Relaxed structures from a DFT study of these cases:
- bulk wurtzite AlN; stress-free
- bulk rutile IrO2; stress-free
- a shorted capacitor of wurtzite AlN (0001) between O-ended IrO2(101) electrodes; 8 cation planes thick, rutile IrO2 strained to fit the film, single domain

They can include metastable forms, forms that only their symmetry keeps from distorting, and reference structures, such as a clean host or a free molecule. Many lattices were held, and may come from another functional. Learned potentials proposed many of the starting structures, and made any amorphous part.

A periodic stack of film and electrode (48 Al, 16 Ir, 48 N and 32 O atoms), relaxed in r2SCAN+rVV10 with its third lattice vector free:
144
Lattice="0 5.3705 0 -9.302 0 0 -1.3758 2.03 30.2401" pbc="T T T"
Al -7.781 2.605 0.054
Al -4.61 2.645 0.208
Al -3.15 5.378 0.168
N -9.317 5.416 1.748
N -1.572 2.735 1.775
N -6.22 5.305 1.841
N -7.749 2.67 1.916
N -4.649 2.699 2.028
N -3.1 5.352 2.008
Al -7.772 0.859 2.424
Al -1.527 0.943 2.411
Al -9.326 3.626 2.379
Al -4.688 0.86 2.498
Al -6.228 3.575 2.535
Al -3.064 3.572 2.546
N -7.759 0.884 4.338
N -1.543 0.916 4.336
N -9.315 3.594 4.313
N -4.675 0.884 4.391
N -6.217 3.582 4.408
N -3.092 3.572 4.418
Al -7.779 2.679 4.926
Al -9.311 5.372 4.927
Al -3.095 5.383 4.937
Al -4.659 2.68 4.962
Al -1.535 2.688 4.956
Al -6.223 5.371 4.974
N -7.767 2.681 6.834
N -9.308 5.368 6.833
N -3.102 5.377 6.845
N -4.658 2.685 6.857
N -1.545 2.684 6.853
N -6.214 5.373 6.864
Al -7.766 0.897 7.432
Al -4.656 0.895 7.431
Al -1.551 0.893 7.429
Al -9.303 3.584 7.431
Al -6.214 3.577 7.425
Al -3.104 3.582 7.422
N -7.762 0.897 9.331
N -4.66 0.894 9.331
N -1.552 0.891 9.332
N -9.302 3.584 9.33
N -6.21 3.578 9.328
N -3.108 3.577 9.328
Al -7.756 2.685 9.917
Al -4.662 2.683 9.914
Al -1.552 2.686 9.902
Al -9.304 5.369 9.922
Al -6.211 5.368 9.91
Al -3.11 5.369 9.903
N -7.753 2.684 11.815
N -4.669 2.682 11.824
N -1.548 2.684 11.797
N -9.299 5.367 11.829
N -6.217 5.369 11.811
N -3.117 5.369 11.798
Al -7.749 0.905 12.412
Al -4.668 0.883 12.397
Al -1.565 0.892 12.369
Al -9.301 3.568 12.401
Al -6.219 3.591 12.411
Al -3.101 3.576 12.368
N -9.291 3.559 14.305
N -6.22 3.612 14.325
N -3.092 3.567 14.25
N -4.677 6.244 14.302
N -7.747 6.297 14.325
N -1.573 6.252 14.251
Al -4.65 2.688 14.819
Al -9.318 5.374 14.82
Al -7.738 2.706 14.947
Al -1.559 2.658 14.856
Al -3.107 5.344 14.853
Al -6.229 5.391 14.947
N -1.54 2.628 16.744
N -4.638 2.677 16.66
N -3.124 5.313 16.743
N -9.328 5.363 16.661
N -7.702 2.744 16.954
N -6.263 5.429 16.954
Al -9.366 3.622 17.304
Al -4.6 6.306 17.303
Al -3.092 3.515 17.361
Al -6.042 3.606 17.435
Al -1.572 6.2 17.362
Al -7.923 6.292 17.437
O -9.576 3.906 19.044
O -5.158 3.875 19.04
O -8.802 6.559 19.043
O -4.39 6.592 19.044
Ir -3.476 2.889 19.719
Ir -1.188 5.575 19.72
Ir -8.119 2.884 19.913
Ir -5.845 5.567 19.912
O -1.964 1.857 20.483
O -2.698 4.543 20.479
O -6.632 1.859 20.674
O -7.329 4.543 20.676
O -8.927 3.077 21.709
O -5.048 5.747 21.717
O -4.314 3.042 21.782
O -9.637 5.736 21.778
Ir -1.162 2.041 22.367
Ir -3.497 4.725 22.369
Ir -5.826 2.082 22.467
Ir -8.134 4.771 22.473
O -1.959 3.742 23.095
O -2.694 6.421 23.096
O -6.635 3.724 23.217
O -7.321 6.412 23.22
O -9.66 2.246 24.217
O -4.294 4.922 24.221
O -5.032 2.237 24.284
O -8.933 4.936 24.285
Ir -1.179 3.914 24.944
Ir -3.478 6.601 24.939
Ir -5.803 3.916 25.024
Ir -8.154 6.635 25.025
O -2.751 2.951 25.606
O -1.915 5.632 25.599
O -6.626 5.608 25.731
O -7.35 2.958 25.752
O -9.727 4.07 26.816
O -8.968 6.802 26.831
O -4.253 6.781 26.785
O -5.007 4.079 26.862
Ir -3.405 3.072 27.543
Ir -10.528 5.748 27.508
Ir -5.873 5.831 27.531
Ir -8.138 3.124 27.651
O -1.856 2.087 28.071
O -2.828 4.832 28.092
N -6.796 1.953 28.194
N -7.286 4.812 28.379
N -9.029 2.936 29.594
N -3.202 2.996 29.729
N -7.543 5.35 29.681
N -10.527 5.64 29.681
O -4.663 5.706 29.811
Al -1.423 2.111 29.933
Al -2.922 4.804 29.99
Al -7.542 7.336 30.123
O -5.999 2.959 30.179
